Relaxed surfaces of SrSiO3 (P21/c)

Miller indices refer to the conventional cell with roughly a = 7.5 Å, b = 6.1 Å, c = 13.5 Å, beta = 117.1°. A slab's termination, or an adsorbate's site, needn't be the most stable one. Unless it was free, the lattice is the bulk crystal's, which may come from another functional.

A (001) slab (48 O, 16 Si and 16 Sr atoms), relaxed in r2SCAN with the first 42 atoms held:
80
Lattice="6.0792 0 0 0 7.4762 0 0 0 39.8856" pbc="T T F"
O 4.096 1.824 13.709
O 1.056 2.591 14.16
Sr 3.591 7.309 15.021
O 0.546 0.19 15.065
O 5.372 5.407 15.171
Sr 3.644 3.576 15.429
Si 0.91 1.771 15.517
O 1.969 5.451 15.733
Si 0.536 6.163 15.834
O 2.255 1.728 16.373
O 5.717 2.296 16.432
O 0.362 6.534 17.445
O 3.824 7.101 17.504
Si 5.544 2.667 18.043
O 4.11 3.379 18.144
Sr 2.436 5.254 18.448
Si 5.169 7.059 18.36
O 0.707 3.423 18.706
O 5.533 1.164 18.812
Sr 2.488 1.52 18.856
O 5.023 6.238 19.717
O 1.983 7.006 20.168
Sr 5.528 4.248 21.029
O 2.493 4.605 21.073
O 3.747 2.346 21.179
Sr 5.475 0.515 21.438
Si 2.129 6.186 21.526
O 1.07 2.389 21.742
Si 2.504 3.102 21.843
O 0.784 6.143 22.382
O 3.402 6.71 22.44
O 2.677 3.473 23.454
O 5.295 4.04 23.513
Si 3.575 7.081 24.051
O 5.009 0.318 24.152
Si 3.95 3.997 24.369
Sr 0.604 2.192 24.457
O 2.333 0.362 24.715
O 3.586 5.579 24.821
Sr 0.551 5.935 24.865
O 4.096 3.177 25.726
O 1.056 3.945 26.177
O 3.798 4.873 8.607
O 0.938 5.238 8.564
Sr 5.489 3.079 9.05
O 3.795 1.179 9.215
O 1.947 3.063 9.175
Si 2.308 4.687 9.165
Sr 5.29 6.731 9.224
O 1.054 0.791 9.91
Si 2.414 1.649 9.863
O 2.385 5.158 10.774
O 2.67 2.074 11.476
O 5.282 2.858 11.525
O 4.825 6.211 11.716
Si 3.335 5.656 12.019
Sr 0.563 0.827 12.401
Si 3.911 2.671 12.366
O 3.493 4.211 12.892
Sr 0.519 4.588 12.927
O 2.349 6.551 12.918
Sr 3.559 1.181 26.958
O 0.454 1.557 26.993
O 5.388 6.693 26.967
Si 0.871 3.098 27.519
Sr 3.602 4.942 27.485
Si 0.296 0.112 27.866
O 1.785 7.033 28.169
O 2.242 2.91 28.361
O 5.709 3.694 28.41
O 5.424 0.61 29.111
Si 5.453 4.119 30.022
O 4.094 4.978 29.975
Si 5.347 1.082 30.72
O 4.987 2.706 30.71
O 0.755 4.59 30.671
Sr 2.25 6.514 30.661
Sr 2.449 2.689 30.835
O 3.977 0.53 31.322
O 0.758 0.895 31.279

A (100) slab (72 O, 24 Si and 24 Sr atoms), relaxed in r2SCAN with the first 48 atoms held:
120
Lattice="6.0792 0 0 0 13.4872 0 0 0 35.2215" pbc="T T F"
O 4.11 5.199 13.904
O 5.009 11.943 13.904
O 0.707 4.718 14.199
O 2.333 11.462 14.199
O 3.747 2.025 14.361
O 5.372 8.769 14.361
O 1.07 1.544 14.656
O 1.969 8.288 14.656
Si 2.504 1.777 15.337
Si 0.536 8.521 15.337
Sr 2.436 5.779 15.713
Sr 0.604 12.523 15.713
Sr 5.528 3.023 15.989
Sr 3.591 9.766 15.989
O 2.493 3.145 16.326
O 0.546 9.889 16.326
O 2.677 0.51 16.398
O 0.362 7.254 16.398
O 5.295 0.716 16.93
O 3.824 7.459 16.93
O 5.023 5.095 17.166
O 4.096 11.839 17.166
Si 5.169 6.677 17.281
Si 3.95 13.421 17.281
Si 2.129 3.46 17.941
Si 0.91 10.204 17.941
O 1.983 5.042 18.055
O 1.056 11.786 18.055
O 0.784 2.678 18.291
O 2.255 9.422 18.291
O 3.402 2.883 18.823
O 5.717 9.627 18.823
O 3.586 0.248 18.895
O 5.533 6.992 18.895
Sr 0.551 0.371 19.233
Sr 2.488 7.115 19.233
Sr 5.475 4.358 19.509
Sr 3.644 11.102 19.509
Si 3.575 1.616 19.885
Si 5.544 8.36 19.885
O 5.009 1.85 20.566
O 4.11 8.593 20.566
O 2.333 1.368 20.86
O 0.707 8.112 20.86
O 3.747 5.419 21.023
O 5.372 12.163 21.023
O 1.07 4.938 21.317
O 1.969 11.682 21.317
O 5.287 5.339 7.919
O 3.832 12.082 7.919
O 1.96 4.764 8.1
O 1.08 11.508 8.1
Si 0.542 5.149 8.709
Si 2.497 11.893 8.709
Sr 2.44 2.531 9.121
Sr 0.599 9.274 9.121
Sr 3.565 6.141 9.318
Sr 5.554 12.884 9.318
O 0.732 6.588 9.626
O 2.308 13.332 9.626
O 0.411 3.941 9.904
O 2.629 10.685 9.904
O 5.142 1.681 10.359
O 3.82 3.977 10.382
O 3.977 8.424 10.359
O 5.299 10.721 10.382
Si 5.216 3.25 10.665
Si 3.903 9.993 10.665
Si 2.102 0.071 11.275
Si 0.937 6.814 11.275
O 2.05 1.657 11.436
O 0.99 8.401 11.436
O 2.266 6.04 11.696
O 0.774 12.783 11.696
O 5.716 6.153 12.085
O 3.402 12.897 12.085
O 5.51 3.508 12.302
O 3.609 10.251 12.302
Sr 2.478 3.717 12.625
Sr 0.562 10.46 12.625
Sr 5.441 0.934 12.84
Sr 3.678 7.678 12.84
Si 5.541 4.936 13.217
Si 3.578 11.68 13.217
Si 2.501 5.201 22.004
Si 0.539 11.945 22.004
Sr 0.639 2.46 22.382
Sr 2.401 9.203 22.382
Sr 5.518 6.421 22.597
Sr 3.601 13.165 22.597
O 2.47 6.63 22.92
O 0.569 13.373 22.92
O 2.677 3.984 23.136
O 0.363 10.728 23.136
O 5.306 4.098 23.525
O 3.813 10.841 23.525
O 4.03 1.736 23.786
O 5.089 8.48 23.786
Si 3.977 3.323 23.946
Si 5.142 10.067 23.946
Si 0.863 0.144 24.557
Si 2.176 6.888 24.557
O 0.78 6.16 24.839
O 2.259 12.904 24.839
O 0.937 1.713 24.862
O 2.103 8.457 24.862
O 3.45 6.196 25.317
O 5.668 12.94 25.317
O 3.772 3.549 25.595
O 5.347 10.293 25.595
Sr 0.526 3.997 25.903
Sr 2.514 10.74 25.903
Sr 3.639 0.863 26.101
Sr 5.48 7.607 26.101
Si 3.582 4.988 26.512
Si 5.537 11.732 26.512
O 5 5.373 27.121
O 4.119 12.117 27.121
O 2.247 4.799 27.303
O 0.792 11.542 27.303
